Relaxed structures: amorphous Ta52Pb48 oxide

A learned potential made each cell by melting and quenching, and DFT then relaxed it at 0 K.

A cell of the glass, with its volume free (O62Pb17Ta18), relaxed in r2SCAN+rVV10:
97
Lattice="11.7074 0 0 0 11.7074 0 0 0 11.7074" pbc="T T T"
O 3.257 2.531 0.317
O 2.722 5.271 0.282
O 10.034 11.266 0.273
Pb 5.244 6.608 0.365
O 10.994 8.044 0.681
O 2.515 8.212 0.738
Pb 6.128 2.089 0.843
O 6.288 11.361 0.815
O 0.732 10.459 0.901
O 3.619 10.797 1.189
O 10.875 4.26 1.431
Pb 11.582 0.837 1.666
Pb 0.908 6.394 1.73
O 7.994 4.205 1.909
O 9.111 6.62 1.88
Ta 2.107 9.539 2.018
O 7.435 9.01 2.136
O 7.98 0.898 2.176
Pb 2.837 3.241 2.43
O 4.876 4.166 2.468
O 6.37 6.399 2.511
Ta 7.063 10.851 2.512
Ta 9.754 4.68 2.813
O 0.841 8.512 2.954
O 1.836 11.372 3.121
Ta 6.546 4.464 3.227
Ta 7.89 7.463 3.227
O 3.444 9.364 3.447
O 3.985 1.566 3.543
O 5.548 10.957 3.548
O 10.439 0.555 3.636
O 11.049 5.79 3.733
O 6.933 2.665 3.836
O 9.664 3.062 3.752
Ta 3.623 11.39 3.828
Ta 8.769 1.345 3.914
O 2.03 5.939 4.049
O 8.298 5.607 4.133
O 8.153 11.015 4.074
O 9.146 8.453 4.248
Pb 4.129 7.134 4.397
Pb 11.154 9.46 4.533
O 6.753 7.506 4.862
O 5.989 4.918 5.056
Ta 0.622 5.838 5.277
Pb 5.166 2.429 5.51
O 3.393 11.444 5.618
O 11.425 4.139 5.67
O 8.252 1.29 5.755
O 0.063 7.561 5.858
Pb 7.574 9.52 5.884
Pb 1.214 0.694 6.091
Ta 7.52 5.928 6.074
O 2.548 2.464 6.319
O 8.596 4.442 6.584
O 1.794 5.309 6.741
O 3.94 7.217 6.699
O 9.587 10.474 6.676
O 8.574 7.331 6.776
O 10.548 1.761 6.98
O 4.31 4.189 7.243
Ta 9.106 0.446 7.28
Ta 10.369 4.024 7.262
O 6.364 5.955 7.597
Ta 2.387 3.739 7.684
O 10.751 5.694 7.834
Pb 10.547 7.897 7.845
Ta 4.463 6.016 7.965
O 7.446 0.337 8.162
O 0.51 3.364 8.185
O 1.07 0.67 8.409
O 9.796 3.135 8.943
Ta 11.33 1.727 9.029
O 9.967 0.334 9.095
Pb 6.1 2.035 9.051
O 2.998 5.218 9.134
O 2.914 2.723 9.346
Pb 6.789 8.183 9.422
O 4.831 7.08 9.527
O 0.378 9.577 9.963
Pb 2.295 8.128 10.094
O 3.388 10.025 10.155
O 4.973 0.528 10.396
Pb 2.32 0.716 10.469
O 9.361 8.819 10.648
Pb 8.143 11.419 10.593
O 7.538 1.929 10.765
O 11.686 1.97 10.819
Ta 3.429 4.036 10.818
O 10.059 5.842 10.75
O 5.247 4.275 10.87
Pb 9.477 3.55 11.21
O 7.45 6.864 11.168
O 5.787 9.082 11.225
Ta 11.023 9.703 11.44
Ta 4.717 10.604 11.373
Ta 9.268 7.151 11.676

A cell of the glass, with its volume free (O62Pb17Ta18), relaxed in r2SCAN+rVV10:
97
Lattice="11.7261 0 0 0 11.7261 0 0 0 11.7261" pbc="T T T"
Pb 0.043 2.566 0.051
O 5.113 6.367 0.143
O 2.352 1.915 0.242
O 7.323 4.417 0.283
Pb 9.297 5.472 0.776
O 7.897 8.72 0.792
O 4.675 0.656 1.093
Ta 3.832 2.477 1.242
Pb 7.542 2.112 1.282
O 1.411 10.561 1.419
O 9.839 3.219 1.507
O 10.766 9.208 1.554
Ta 11.349 11.107 1.557
O 1.093 6.359 1.817
O 3.178 4.086 2.142
Pb 2.917 8.981 2.134
Ta 8.949 8.989 2.25
O 9.386 11.061 2.298
O 11.693 0.988 2.645
O 0.545 3.555 2.625
O 5.332 2.526 2.652
O 2.932 1.322 2.806
Ta 1.676 5.073 2.907
O 9.351 7.292 2.937
O 6.78 0.133 3.003
Ta 4.941 0.39 3.063
Ta 10.433 2.935 3.352
Pb 5.248 4.665 3.433
O 4.258 10.408 3.375
O 9.055 1.674 3.713
O 7.92 9.576 3.845
O 3.221 5.934 3.883
Ta 1.433 1.425 3.995
O 1.819 8.559 4.038
O 9.737 4.452 4.13
Ta 8.537 11.521 4.079
O 0.799 5.645 4.592
O 11.621 2.392 4.827
O 4.607 0.872 4.897
Pb 10.317 6.491 4.906
O 2.563 2.793 4.988
O 10.006 10.906 5
O 1.528 11.67 4.991
Ta 2.415 7.189 5.157
O 5.345 3.604 5.472
Pb 6.637 8.187 5.472
O 7.552 0.426 5.608
O 4.042 7.928 5.663
Pb 3.505 10.358 5.776
Pb 7.702 2.929 6.121
Ta 4.173 2.245 6.237
Pb 1.087 3.898 6.411
O 0.987 7.818 6.488
O 6.024 10 6.517
O 2.512 5.86 6.725
Pb 10.575 9.881 6.86
O 2.683 1.215 7.105
O 7.382 4.912 7.236
O 5.508 1.364 7.335
Ta 7.012 11.393 7.333
Pb 4.792 5.534 7.427
O 8.069 7.724 7.377
O 11.177 0.312 7.538
O 3.679 3.57 7.576
O 10.069 5.523 7.658
O 8.61 10.621 7.816
Ta 1.304 0.239 7.946
O 1.79 10.231 7.905
O 7.812 1.593 8.099
Ta 1.492 6.992 8.115
Ta 8.289 6.126 8.279
O 1.101 5.121 8.675
O 3.071 7.668 8.829
O 6.285 11.325 9.126
O 0.016 7.287 9.237
Pb 9.715 1.009 9.307
Ta 6.164 1.646 9.43
O 10.726 3.217 9.372
O 6.09 3.579 9.406
Ta 10.992 5.06 9.411
O 6.801 6.266 9.635
O 1.383 0.824 9.686
Pb 2.914 3.327 9.722
O 4.172 5.49 9.725
O 4.356 1.429 9.943
O 9.301 5.885 10.03
Pb 7.158 9.19 10.269
Ta 3.979 7.322 10.588
O 5.012 8.865 10.566
Ta 5.943 4.941 10.834
O 7.316 1.435 10.866
Pb 3.071 11.53 11.025
O 11.511 5.125 11.259
O 2.46 7.666 11.526
O 10.986 0.16 11.699
O 4.724 3.561 11.698
Pb 0.199 7.515 11.696

A cell of the glass, with its volume free (O62Pb17Ta18), relaxed in r2SCAN+rVV10:
97
Lattice="11.608 0 0 0 11.608 0 0 0 11.608" pbc="T T T"
O 0.726 9.549 0.003
O 8.768 7.971 0.144
O 6.871 10.262 0.123
O 4.153 5.717 0.201
O 0.866 0.912 0.297
O 6.805 2.692 0.29
Ta 5.769 4.274 0.28
Pb 9.08 2.426 0.598
O 10.738 6.199 0.644
Ta 1.973 10.943 0.577
O 4.165 3.285 0.715
Pb 5.899 0.573 1.061
Ta 2.697 4.593 1.252
O 6.579 5.219 1.647
Pb 10.631 9.539 1.653
O 1.966 6.354 1.753
O 3.202 0.11 1.911
Pb 4.898 8.904 1.855
O 8.198 0.593 1.962
O 8.886 3.998 2.237
O 2.57 9.253 2.16
O 1.815 3.286 2.292
Pb 0.197 1.65 2.366
O 0.774 10.922 2.353
Pb 11.013 5.547 2.726
O 0.035 7.883 2.737
O 3.793 4.843 3.008
O 9.013 6.536 3.185
Ta 7.806 5.035 3.339
Ta 1.868 7.643 3.25
O 7.386 9.783 3.443
O 3.926 7.438 3.453
Ta 2.452 10.81 3.565
Pb 3.689 2.635 3.685
Ta 8.012 11.522 3.663
O 6.174 0.648 3.874
O 1.776 0.981 3.943
O 4.329 10.361 3.886
O 6.608 6.77 3.986
Ta 4.899 5.903 4.146
O 6.1 4.244 4.153
O 9.782 10.906 4.377
O 1.655 9.275 4.538
O 1.553 6.422 4.591
Pb 8.4 8.137 4.657
O 8.627 4.354 4.933
O 8.491 1.211 5.103
Ta 5.038 11.579 5.304
O 11.393 1.89 5.433
O 2.353 3.02 5.627
O 2.927 11.34 5.7
O 4.276 5.973 5.855
Ta 10.053 0.457 5.97
Ta 1.615 1.375 6.004
O 4.786 1.636 6.019
Pb 6.834 2.95 6.033
Pb 10.486 4.054 6.053
O 0.28 11.142 6.218
O 6.323 10.752 6.315
Ta 1.307 9.413 6.547
Pb 2.182 5.933 6.727
O 11.576 8.233 6.665
Pb 5.108 8.375 6.742
O 2.804 8.22 6.783
O 7.731 6.973 6.878
O 9.704 2.208 7.272
O 6.055 4.519 7.4
O 9.286 11.069 7.354
O 1.511 1.426 7.853
Pb 9.474 8.38 7.967
O 8.77 4.612 8.054
Ta 7.14 5.761 8.164
O 1.586 9.947 8.416
Pb 7.24 11.556 8.399
O 5.506 6.967 8.475
O 4.665 10.13 8.55
Ta 9.607 3.103 9.031
O 7.642 9.481 9.135
O 3.235 5.249 9.166
Pb 0.25 0.289 9.429
O 11.414 3.004 9.417
O 10.706 6.87 9.6
Ta 3.198 9.846 9.569
Pb 2.207 3.129 9.719
O 7.947 6.855 9.701
O 8.733 1.704 9.813
O 3.178 7.912 9.791
Ta 4.412 6.42 9.977
O 6.024 5.02 10.147
O 2.368 11.541 10.246
O 9.18 4.4 10.627
Ta 9.489 6.288 10.841
Ta 7.253 8.701 10.817
Pb 1.059 7.114 11.1
O 5.662 7.774 11.08
O 1.562 4.529 11.392
O 3.646 9.961 11.463

A cell of the glass, with its volume free (O67Pb17Ta20), relaxed in r2SCAN+rVV10:
104
Lattice="11.9207 0 0 0 11.9207 0 0 0 11.9207" pbc="T T T"
O 5.175 8.195 0.177
Ta 6.371 6.781 0.271
Ta 8.541 9.435 0.3
O 4.893 5.589 0.705
Ta 11.749 10.18 0.68
O 3.863 2.947 0.863
Ta 10.958 7.124 0.879
Pb 3.105 8.264 0.998
O 7.705 7.883 1.241
O 10.97 0.035 1.36
O 7.756 10.61 1.424
Pb 6.531 3.39 1.455
O 2.369 4.75 1.606
O 7.313 5.492 1.558
O 10.336 9.014 1.578
O 1.146 10.399 1.954
Pb 10.254 3.549 2.137
O 0.58 7.043 2.142
O 9.837 6.307 2.157
O 1.698 1.934 2.434
Ta 3.234 2.98 2.638
Pb 5.712 11.748 2.636
O 8.205 3.219 3.013
O 3.273 6.892 3.026
O 5.104 4.234 3.126
Ta 1.493 5.685 3.121
Ta 8.051 6.686 3.065
Pb 0.613 0.182 3.399
O 4.385 1.743 3.446
O 11.888 4.615 3.426
O 7.449 0.727 3.615
O 6.131 6.905 3.559
Pb 9.291 10.357 3.714
O 8.555 8.291 3.829
Ta 4.626 5.881 3.879
O 10.373 2.255 4.088
O 2.719 4.283 4.09
O 2.594 11.394 4.312
Ta 8.482 1.995 4.483
O 8.522 5.598 4.507
Pb 1.339 8.939 4.519
O 5.469 11.102 4.78
O 1.386 6.563 4.854
Pb 0.466 2.949 5.068
Pb 10.702 6.507 5.143
O 10.905 9.482 5.247
Pb 4.942 2.849 5.648
Ta 3.872 11.187 5.642
O 4.519 5.699 5.723
O 9.07 0.485 5.776
O 7.551 3.002 5.758
O 3.215 9.318 5.775
O 11.337 4.549 6.287
O 3.595 1.069 6.417
Pb 7.451 5.101 6.649
Pb 2.516 5.755 6.959
O 0.973 8.968 7
Ta 10.88 9.274 7.151
O 10.348 7.508 7.259
O 11.366 11.447 7.335
O 0.693 2.486 7.486
O 3.216 3.417 7.451
O 9.115 10.197 7.536
Ta 9.576 0.281 7.568
O 9.905 2.207 7.6
O 4.355 10.537 7.577
O 1.903 11.56 7.616
Ta 2.809 9.394 7.757
Ta 2.324 1.595 7.913
O 6.019 3.656 8.045
Ta 10.854 3.822 7.986
O 9.278 4.832 8.093
O 3.282 7.693 8.237
Pb 6.929 10.369 8.584
O 7.963 0.487 8.652
Ta 4.475 3.554 9.071
O 11.351 9.56 9.077
Ta 0.498 11.193 9.077
O 0.298 4.715 9.154
O 3.737 1.777 9.299
Pb 8.711 7.287 9.419
O 10.623 0.342 9.55
O 1.323 1.063 9.535
O 1.973 9.828 9.478
O 3.443 5.072 9.646
Pb 8.036 2.631 9.662
Pb 1.22 7.444 9.87
O 10.377 3.259 9.973
O 6.992 6.302 10.539
O 7.64 9.347 10.575
O 5.098 3.678 10.836
Ta 0.022 3.903 10.879
O 1.886 3.545 11.114
O 0.489 11.241 11.138
O 9.717 7.571 11.41
Ta 10.428 0.676 11.464
O 9.948 10.601 11.505
O 8.833 1.516 11.633
O 2.583 6.523 11.562
Pb 2.222 1.253 11.666
Ta 3.461 4.769 11.669
O 11.759 2.12 11.779
O 11.483 5.421 11.906
O 0.357 8.442 11.866

A cell of the glass, with its volume free (O62Pb17Ta18), relaxed in r2SCAN+rVV10:
97
Lattice="11.7157 0 0 0 11.7157 0 0 0 11.7157" pbc="T T T"
O 8.765 6.946 0.194
O 11.193 7.72 0.438
Ta 5.115 10.84 0.411
O 10.795 4.964 0.457
Pb 8.274 0.163 0.668
Pb 0.987 9.578 1.404
O 1.475 0.422 1.456
O 4.385 9.509 1.477
Pb 5.294 2.65 1.552
Ta 10.155 6.414 1.634
Pb 6.92 7.732 1.56
O 5.688 0.387 1.743
O 4.513 6.957 2.191
O 7.796 10.231 2.305
O 6.467 5.393 2.445
O 9 5.13 2.465
O 9.253 7.92 2.58
O 10.144 11.485 2.638
O 7.225 2.514 2.828
O 11.543 6.484 3.045
O 2.103 8.246 3.014
O 3.133 4.584 3.103
Ta 2.011 0.743 3.198
O 3.578 1.722 3.192
Ta 9.466 9.812 3.196
Ta 4.646 5.564 3.434
O 11.379 9.22 3.381
Ta 7.639 4.25 3.518
Pb 4.01 9.1 3.719
Pb 6.846 0.342 3.859
Pb 0.869 4.51 3.89
O 2.367 10.87 4.071
O 0.741 1.693 4.167
O 9.327 3.195 4.335
Ta 0.718 7.827 4.332
O 5.714 4.112 4.374
Pb 10.323 1.024 4.64
O 8.976 10.229 4.93
O 4.35 6.601 4.992
O 1.593 6.215 5.095
O 7.985 5.167 5.218
Pb 3.891 2.737 5.268
O 5.213 0.807 5.566
O 2.219 8.608 5.595
O 11.352 8.285 5.843
Ta 9.447 4.092 6.037
O 10.857 5.242 6.152
Pb 1.381 10.701 6.352
O 7.738 1.279 6.488
Ta 3.062 7.059 6.493
O 2.622 1.099 6.725
O 10.3 2.463 6.775
Pb 6.177 5.061 7.05
Ta 6.062 0.628 7.242
Pb 8.934 9.813 7.186
O 6.712 10.574 7.231
O 3.417 5.266 7.28
O 4.356 7.922 7.418
O 8.243 3.777 7.504
O 5.06 2.511 7.709
Pb 10.998 7.051 7.665
O 1.578 6.863 7.876
Ta 8.962 1.839 8.04
O 9.664 0.067 8.148
O 2.508 10.081 8.119
Ta 3.242 1.766 8.33
O 7.148 6.704 8.278
O 2.091 3.283 8.387
O 4.555 0.16 8.584
Ta 2.112 5.153 8.745
Pb 5.932 8.913 8.817
O 7.122 1.469 8.888
O 0.199 4.979 9.353
O 10.94 9.1 9.465
O 2.064 0.823 9.563
O 9.628 2.588 9.648
O 6.452 4.589 9.682
Ta 5.979 2.796 9.802
O 8.395 8.158 9.809
Ta 2.965 10.712 9.793
O 9.145 5.185 10.007
O 4.147 2.655 10.098
Ta 7.605 6.305 10.061
Pb 11.308 11.45 10.075
O 3.029 5.485 10.245
Ta 10.736 4.048 10.493
O 4.3 9.52 10.513
O 1.486 10.169 10.75
Ta 9.924 8.54 10.911
O 0.097 2.622 11.035
O 6.099 6.929 11.132
O 3.806 0.206 11.332
O 6.751 10.555 11.277
O 6.615 2.305 11.441
Pb 2.202 2.165 11.667
Pb 3.813 7.327 11.684
O 9.795 10.198 11.707

A cell of the glass, with its volume free (O62Pb17Ta18), relaxed in r2SCAN+rVV10:
97
Lattice="11.756 0 0 0 11.756 0 0 0 11.756" pbc="T T T"
O 1.147 10.4 0.093
O 5.63 0.38 0.241
O 3.488 3.748 0.293
O 7.082 6.336 0.336
Pb 9.461 6.601 0.46
O 6.589 3.018 0.579
O 9.283 4.247 0.57
O 1.951 1.341 0.794
Ta 3.288 5.409 1.282
O 1.57 6.037 1.299
Ta 6.239 10.525 1.527
O 4.586 6.835 1.615
Pb 2.516 9.219 1.599
Ta 7.768 4.092 1.716
O 9.882 8.834 1.804
Pb 10.187 11.127 1.754
O 7.851 11.336 1.794
Pb 3.808 2.152 1.912
O 6.704 8.733 1.939
Ta 6.464 6.771 2.259
O 6.017 4.796 2.45
O 8.245 5.925 2.485
O 10.847 6.385 2.787
O 2.326 11.11 2.806
O 8.257 2.819 2.903
O 3.325 4.438 2.9
O 5.161 10.977 2.966
O 0.821 8.678 3.053
Pb 0.165 4.43 3.21
Ta 10.803 8.152 3.321
O 11.622 0.641 3.792
O 3.646 8.769 3.829
O 10.149 10.179 4.045
Pb 7.216 1.249 4.11
O 6.256 7.032 4.12
Ta 1.618 0.244 4.209
O 2.336 1.983 4.354
O 5.031 2.44 4.488
Pb 5.054 4.871 4.597
Ta 4.602 10.077 4.722
O 1.362 5.57 4.832
O 10.554 3.534 4.85
Pb 7.953 8.312 4.951
O 9.269 0.918 5.212
O 10.956 7.914 5.236
Pb 1.681 8.17 5.151
O 6.349 9.866 5.223
O 3.613 11.68 5.291
Ta 10.61 11.359 5.428
O 0.874 10.893 5.67
Ta 3.781 1.964 5.78
O 7.717 2.88 5.771
Ta 9.632 2.727 6.183
O 3.291 3.753 6.243
O 3.953 9.184 6.4
Ta 1.905 5.147 6.518
O 3.214 6.479 6.824
O 11.072 1.442 6.917
O 10.002 10.398 6.87
O 8.354 7.532 7.006
O 5.242 1.674 7.061
O 2.321 1.316 7.192
O 6.399 4.482 7.295
O 9.86 4.288 7.359
O 1.017 3.664 7.473
O 0.486 6.087 7.495
Pb 10.444 8.184 7.452
Ta 6.743 2.711 7.602
Pb 2.244 10.769 7.802
Ta 4.056 7.969 7.881
O 8.492 1.972 7.956
Ta 0.802 1.864 8.273
O 5.47 6.934 8.442
Pb 7.648 6.003 8.454
Ta 11.236 4.814 8.638
O 4.82 9.598 8.939
O 0.577 0.053 9.016
O 2.582 8.083 8.952
Pb 9.663 0.442 9.236
O 11.049 2.895 9.299
O 6.259 0.284 9.541
O 6.392 2.909 9.526
O 10.227 5.986 9.596
Pb 3.219 4.051 9.848
O 1.757 2.154 9.907
O 0.997 4.909 9.999
Ta 4.927 10.931 10.235
O 3.188 11.589 10.194
Pb 1.301 7.028 10.743
Pb 5.381 7.347 10.92
O 8.503 1.345 11.025
Ta 6.752 1.714 10.974
O 3.401 6.146 11.047
Ta 1.33 0.341 11.137
O 11.262 0.886 11.294
Pb 11.419 3.144 11.617
O 5.293 9.72 11.69
